Relaxed crystal structures

Sc2MnSi2 (P4/mbm), relaxed in r2SCAN:
{"group": "P4/mbm", "cell": {"a": 6.504, "c": 4.058}, "sites": [["Mn", "2a", 0, 0, 0], ["Sc", "4h", 0.1718, 0.6718, 0.5], ["Si", "4g", 0.3679, 0.8679, 0]]}

Sc2FeSi2 (P4/mbm), relaxed in r2SCAN:
{"group": "P4/mbm", "cell": {"a": 6.323, "c": 4.108}, "sites": [["Fe", "2a", 0, 0, 0], ["Sc", "4h", 0.1722, 0.6722, 0.5], ["Si", "4g", 0.3647, 0.8647, 0]]}

Mn2GeSi2 (Pcca), relaxed in r2SCAN:
{"group": "Pcca", "cell": {"a": 5.474, "b": 5.788, "c": 8.484}, "sites": [["Mn", "4d", 0.25, 0, 0.0429], ["Mn", "4e", 0.25, 0.5, 0.1838], ["Ge", "4c", 0, 0.1652, 0.25], ["Si", "8f", 0.0927, 0.3376, 0.9251]]}

ZrMn2Si2 (I4/mmm), relaxed in r2SCAN:
{"group": "I4/mmm", "cell": {"a": 3.725, "c": 10.436}, "sites": [["Zr", "2a", 0, 0, 0], ["Mn", "4d", 0, 0.5, 0.25], ["Si", "4e", 0, 0, 0.3883]]}

Zr2MnSi2 (P4/mbm), relaxed in r2SCAN:
{"group": "P4/mbm", "cell": {"a": 6.607, "c": 3.911}, "sites": [["Mn", "2a", 0, 0, 0], ["Zr", "4h", 0.1742, 0.6742, 0.5], ["Si", "4g", 0.3721, 0.8721, 0]]}

Ti2MnSi2 (P4/mbm), relaxed in r2SCAN:
{"group": "P4/mbm", "cell": {"a": 6.345, "c": 3.601}, "sites": [["Mn", "2a", 0, 0, 0], ["Ti", "4h", 0.1708, 0.6708, 0.5], ["Si", "4g", 0.3691, 0.8691, 0]]}

Nb2MnSi2 (P4/mbm), relaxed in r2SCAN:
{"group": "P4/mbm", "cell": {"a": 6.494, "c": 3.554}, "sites": [["Mn", "2a", 0, 0, 0], ["Nb", "4h", 0.1725, 0.6725, 0.5], ["Si", "4g", 0.3709, 0.8709, 0]]}

V2MnSi2 (P4/mbm), relaxed in r2SCAN:
{"group": "P4/mbm", "cell": {"a": 6.3, "c": 3.266}, "sites": [["Mn", "2a", 0, 0, 0], ["V", "4h", 0.1701, 0.6701, 0.5], ["Si", "4g", 0.3691, 0.8691, 0]]}

Th2MnSi2 (P4/mbm), relaxed in r2SCAN:
{"group": "P4/mbm", "cell": {"a": 7.076, "c": 4.497}, "sites": [["Mn", "2a", 0, 0, 0], ["Th", "4h", 0.1785, 0.6785, 0.5], ["Si", "4g", 0.3777, 0.8777, 0]]}

Fe2AlSi2 (Pcca), relaxed in r2SCAN:
{"group": "Pcca", "cell": {"a": 5.213, "b": 5.709, "c": 8.206}, "sites": [["Fe", "4d", 0.25, 0, 0.0197], ["Fe", "4e", 0.25, 0.5, 0.1832], ["Al", "4c", 0, 0.1426, 0.25], ["Si", "8f", 0.0916, 0.3281, 0.9235]]}
